Relaxed crystal structures

SiH3F (P21/c), relaxed in revPBE+D3:
{"group": "P2_1/n", "cell": {"a": 4.456, "b": 8.2, "c": 7.198, "beta": 85.24}, "sites": [["Si", "4e", 0.3039, 0.1083, 0.2645], ["F", "4e", 0.451, 0.93, 0.3065], ["H", "4e", 0.5515, 0.2289, 0.2656], ["H", "4e", 0.0611, 0.1386, 0.4135], ["H", "4e", 0.1854, 0.0943, 0.0783]]}

SiH2F2 (P41212), relaxed in r2SCAN+D4:
{"group": "P4_12_12", "cell": {"a": 5.135, "c": 10.378}, "sites": [["Si", "4a", 0.0944, 0.0944, 0], ["F", "8b", 0.3504, 0.1055, 0.0872], ["H", "8b", 0.8676, 0.1092, 0.0855]]}

Si2H6ClF (Pc), relaxed in r2SCAN+D4:
{"group": "Pn", "cell": {"a": 5.312, "b": 8.063, "c": 6.788, "beta": 92.5}, "sites": [["F", "2a", 0.522, 1.0193, 0.299], ["Si", "2a", 0.3483, 0.184, 0.2889], ["H", "2a", 0.5121, 0.3246, 0.3493], ["H", "2a", 0.1441, 0.1567, 0.4261], ["H", "2a", 0.251, 0.2009, 0.083], ["Cl", "2a", 0.9905, 0.5176, 0.2963], ["Si", "2a", 0.2224, 0.725, 0.3054], ["H", "2a", 0.0816, 0.8562, 0.1959], ["H", "2a", 0.264, 0.7714, 0.5144], ["H", "2a", 0.4574, 0.6783, 0.2127]]}

Si2H6ClF (Pc), relaxed in r2SCAN+rVV10:
{"group": "Pn", "cell": {"a": 5.264, "b": 7.997, "c": 6.685, "beta": 92.63}, "sites": [["F", "2a", 0.524, 0.019, 0.299], ["Si", "2a", 0.347, 0.1845, 0.2881], ["H", "2a", 0.5111, 0.3268, 0.3504], ["H", "2a", 0.1404, 0.1555, 0.4265], ["H", "2a", 0.2498, 0.2011, 0.0783], ["Cl", "2a", 0.9873, 0.5169, 0.2966], ["Si", "2a", 0.222, 0.726, 0.3062], ["H", "2a", 0.0792, 0.8585, 0.195], ["H", "2a", 0.2641, 0.7728, 0.5187], ["H", "2a", 0.4588, 0.6783, 0.212]]}

Si2H6ClF (Cm), relaxed in r2SCAN+D4:
{"group": "Cm", "cell": {"a": 5.428, "b": 6.784, "c": 8.056, "beta": 89.14}, "sites": [["F", "2a", 0.271, 0, 0], ["Si", "2a", 0.0937, 0, 0.163], ["H", "2a", 0.8374, 0, 0.1039], ["H", "4b", 0.1505, 0.1801, 0.2574], ["Cl", "2a", 0.7283, 0, 0.4998], ["Si", "2a", 0.9709, 0, 0.697], ["H", "2a", 0.222, 0, 0.6252], ["H", "4b", 0.9181, 0.1801, 0.7938]]}

Si2H6ClF (P21), relaxed in r2SCAN+D4:
{"group": "P2_1", "cell": {"a": 5.435, "b": 7.743, "c": 7.178, "beta": 93.64}, "sites": [["F", "2a", 0.2071, 0, 0.0113], ["Si", "2a", 0.0452, 0.1749, -0.0058], ["H", "2a", 0.2205, 0.316, -0.0374], ["H", "2a", 0.9249, 0.1948, 0.1712], ["H", "2a", 0.8626, 0.1526, 0.8347], ["Cl", "2a", 0.8443, 0.474, 0.4962], ["Si", "2a", 0.5589, 0.2954, 0.4868], ["H", "2a", 0.6759, 0.1252, 0.4676], ["H", "2a", 0.4358, 0.3118, 0.6629], ["H", "2a", 0.3926, 0.3369, 0.3224]]}
